Relaxed crystal structures

ZnB2C8N8 (P-3m1), relaxed in r2SCAN+rVV10:
{"group": "P-3m1", "cell": {"a": 7.463, "c": 5.876}, "sites": [["Zn", "1a", 0, 0, 0], ["B", "2d", "1/3", "2/3", 0.3631], ["C", "2d", "1/3", "2/3", 0.6319], ["C", "6i", 0.2181, 0.7819, 0.2711], ["N", "2d", "1/3", "2/3", 0.828], ["N", "6i", 0.1347, 0.8653, 0.2042]]}

CuZn2(BC4N4)3(CN)4 (Cm), relaxed in r2SCAN+rVV10:
{"group": "Cm", "cell": {"a": 12.512, "b": 7.91, "c": 11.724, "beta": 97.65}, "sites": [["Cu", "2a", 0, 0, 0], ["Zn", "2a", 0.2942, 0, 0.3037], ["Zn", "2a", 0.3321, 0, 0.7982], ["B", "2a", 0.6212, 0, 0.1315], ["B", "2a", 0.6582, 0, 0.6294], ["B", "2a", 0.9674, 0, 0.4802], ["C", "2a", 0.0856, 0, 0.4446], ["C", "2a", 0.118, 0, 0.9211], ["C", "2a", 0.4999, 0, 0.1602], ["C", "2a", 0.5424, 0, 0.6695], ["C", "2a", 0.6408, 0, 0.0005], ["C", "2a", 0.6465, 0, 0.4936], ["C", "2a", 0.9137, 0, 0.1148], ["C", "2a", 0.9691, 0, 0.6154], ["C", "4b", 0.1741, 0.3292, 0.1837], ["C", "4b", 0.2189, 0.3326, 0.675], ["C", "4b", 0.4098, 0.3307, 0.4311], ["C", "4b", 0.4653, 0.279, 0.9654], ["N", "2a", 0.1692, 0, 0.4141], ["N", "2a", 0.2, 0, 0.8867], ["N", "2a", 0.4178, 0, 0.1945], ["N", "2a", 0.4583, 0, 0.6985], ["N", "2a", 0.6389, 0, 0.3945], ["N", "2a", 0.6684, 0, 0.9105], ["N", "2a", 0.8784, 0, 0.2012], ["N", "2a", 0.9632, 0, 0.7128], ["N", "4b", 0.2055, 0.1962, 0.2099], ["N", "4b", 0.2582, 0.2049, 0.7018], ["N", "4b", 0.3749, 0.201, 0.4015], ["N", "4b", 0.4165, 0.1743, 0.9136]]}

Zn2Ga(BC4N4)3(CN)4 (P3m1), relaxed in r2SCAN+rVV10:
{"group": "P3m1", "cell": {"a": 7.543, "c": 12.303}, "sites": [["Zn", "1a", 0, 0, 0], ["Zn", "1a", 0, 0, 0.4591], ["Ga", "1b", "1/3", "2/3", 0.6803], ["B", "1b", "1/3", "2/3", 0.1717], ["B", "1c", "2/3", "1/3", 0.2964], ["B", "1c", "2/3", "1/3", 0.8261], ["C", "1b", "1/3", "2/3", 0.3004], ["C", "1b", "1/3", "2/3", 0.8366], ["C", "1c", "2/3", "1/3", 0.1682], ["C", "1c", "2/3", "1/3", 0.6971], ["C", "3d", 0.1977, 0.8023, 0.6166], ["C", "3d", 0.2186, 0.7814, 0.1279], ["C", "3d", 0.781, 0.219, 0.3385], ["C", "3d", 0.7814, 0.2186, 0.8701], ["N", "1b", "1/3", "2/3", 0.3942], ["N", "1b", "1/3", "2/3", 0.9303], ["N", "1c", "2/3", "1/3", 0.0746], ["N", "1c", "2/3", "1/3", 0.6032], ["N", "3d", 0.1261, 0.8739, 0.5627], ["N", "3d", 0.1356, 0.8644, 0.0966], ["N", "3d", 0.8643, 0.1357, 0.9014], ["N", "3d", 0.8649, 0.1351, 0.3661]]}

ZnFeB4C16N16 (P-3m1), relaxed in r2SCAN+rVV10:
{"group": "P-3m1", "cell": {"a": 7.227, "c": 12.065}, "sites": [["Zn", "1a", 0, 0, 0], ["Fe", "1b", 0, 0, 0.5], ["B", "2d", "1/3", "2/3", 0.191], ["B", "2d", "1/3", "2/3", 0.6685], ["C", "2d", "1/3", "2/3", 0.3212], ["C", "2d", "1/3", "2/3", 0.7999], ["C", "6i", 0.2134, 0.7866, 0.623], ["C", "6i", 0.2166, 0.7834, 0.1429], ["N", "2d", "1/3", "2/3", 0.4166], ["N", "2d", "1/3", "2/3", 0.8955], ["N", "6i", 0.1281, 0.8719, 0.5871], ["N", "6i", 0.134, 0.866, 0.102]]}

ZnMnB4C16N16 (P-3m1), relaxed in r2SCAN+rVV10:
{"group": "P-3m1", "cell": {"a": 7.512, "c": 11.77}, "sites": [["Zn", "1a", 0, 0, 0], ["Mn", "1b", 0, 0, 0.5], ["B", "2d", "1/3", "2/3", 0.1799], ["B", "2d", "1/3", "2/3", 0.6869], ["C", "2d", "1/3", "2/3", 0.3143], ["C", "2d", "1/3", "2/3", 0.8208], ["C", "6i", 0.2184, 0.7816, 0.1343], ["C", "6i", 0.2193, 0.7807, 0.6409], ["N", "2d", "1/3", "2/3", 0.4123], ["N", "2d", "1/3", "2/3", 0.9187], ["N", "6i", 0.1352, 0.8648, 0.1016], ["N", "6i", 0.1364, 0.8636, 0.6073]]}

ZnVB4C16N16 (P-3m1), relaxed in r2SCAN+rVV10:
{"group": "P-3m1", "cell": {"a": 7.405, "c": 11.798}, "sites": [["Zn", "1a", 0, 0, 0], ["V", "1b", 0, 0, 0.5], ["B", "2d", "1/3", "2/3", 0.1841], ["B", "2d", "1/3", "2/3", 0.6818], ["C", "2d", "1/3", "2/3", 0.3177], ["C", "2d", "1/3", "2/3", 0.8158], ["C", "6i", 0.2173, 0.7827, 0.6349], ["C", "6i", 0.2177, 0.7823, 0.1376], ["N", "2d", "1/3", "2/3", 0.4154], ["N", "2d", "1/3", "2/3", 0.9135], ["N", "6i", 0.1342, 0.8658, 0.1026], ["N", "6i", 0.1344, 0.8656, 0.5973]]}

Zn2Ni(BC4N4)3(CN)4 (P3m1), relaxed in r2SCAN+rVV10:
{"group": "P3m1", "cell": {"a": 7.519, "c": 12.184}, "sites": [["Zn", "1a", 0, 0, 0], ["Zn", "1a", 0, 0, 0.4682], ["Ni", "1b", "1/3", "2/3", 0.6846], ["B", "1b", "1/3", "2/3", 0.1755], ["B", "1c", "2/3", "1/3", 0.3026], ["B", "1c", "2/3", "1/3", 0.8232], ["C", "1b", "1/3", "2/3", 0.3053], ["C", "1b", "1/3", "2/3", 0.8378], ["C", "1c", "2/3", "1/3", 0.173], ["C", "1c", "2/3", "1/3", 0.693], ["C", "3d", 0.2011, 0.7989, 0.6236], ["C", "3d", 0.2184, 0.7816, 0.1311], ["C", "3d", 0.7812, 0.2188, 0.3456], ["C", "3d", 0.7815, 0.2185, 0.8682], ["N", "1b", "1/3", "2/3", 0.4], ["N", "1b", "1/3", "2/3", 0.9332], ["N", "1c", "2/3", "1/3", 0.0784], ["N", "1c", "2/3", "1/3", 0.5983], ["N", "3d", 0.1267, 0.8733, 0.5721], ["N", "3d", 0.1354, 0.8646, 0.0989], ["N", "3d", 0.8643, 0.1357, 0.9011], ["N", "3d", 0.8651, 0.1349, 0.3744]]}

CuZn2(BC4N4)3(CN)4 (Cm), no spin, relaxed in r2SCAN+rVV10:
{"group": "Cm", "cell": {"a": 12.512, "b": 7.91, "c": 11.724, "beta": 97.65}, "sites": [["Cu", "2a", 0, 0, 0], ["Zn", "2a", 0.2942, 0, 0.3037], ["Zn", "2a", 0.3321, 0, 0.7982], ["B", "2a", 0.6212, 0, 0.1316], ["B", "2a", 0.6582, 0, 0.6294], ["B", "2a", 0.9674, 0, 0.4803], ["C", "2a", 0.0856, 0, 0.4446], ["C", "2a", 0.118, 0, 0.9211], ["C", "2a", 0.4999, 0, 0.1602], ["C", "2a", 0.5424, 0, 0.6695], ["C", "2a", 0.6408, 0, 0.0006], ["C", "2a", 0.6466, 0, 0.4936], ["C", "2a", 0.9137, 0, 0.1148], ["C", "2a", 0.9691, 0, 0.6154], ["C", "4b", 0.1741, 0.3292, 0.1837], ["C", "4b", 0.2189, 0.3326, 0.675], ["C", "4b", 0.4098, 0.3307, 0.4311], ["C", "4b", 0.4653, 0.279, 0.9654], ["N", "2a", 0.1692, 0, 0.4141], ["N", "2a", 0.2, 0, 0.8867], ["N", "2a", 0.4178, 0, 0.1945], ["N", "2a", 0.4583, 0, 0.6985], ["N", "2a", 0.6389, 0, 0.3945], ["N", "2a", 0.6684, 0, 0.9105], ["N", "2a", 0.8784, 0, 0.2012], ["N", "2a", 0.9632, 0, 0.7128], ["N", "4b", 0.2055, 0.1962, 0.2099], ["N", "4b", 0.2582, 0.2049, 0.7018], ["N", "4b", 0.3749, 0.201, 0.4015], ["N", "4b", 0.4165, 0.1743, 0.9136]]}

ZnReB4C16N16 (P-3m1), relaxed in r2SCAN+rVV10:
{"group": "P-3m1", "cell": {"a": 7.345, "c": 11.823}, "sites": [["Zn", "1a", 0, 0, 0], ["Re", "1b", 0, 0, 0.5], ["B", "2d", "1/3", "2/3", 0.1869], ["B", "2d", "1/3", "2/3", 0.6803], ["C", "2d", "1/3", "2/3", 0.3201], ["C", "2d", "1/3", "2/3", 0.8141], ["C", "6i", 0.2162, 0.7838, 0.6333], ["C", "6i", 0.2173, 0.7827, 0.1398], ["N", "2d", "1/3", "2/3", 0.4175], ["N", "2d", "1/3", "2/3", 0.9117], ["N", "6i", 0.1338, 0.8662, 0.1033], ["N", "6i", 0.1336, 0.8664, 0.5922]]}
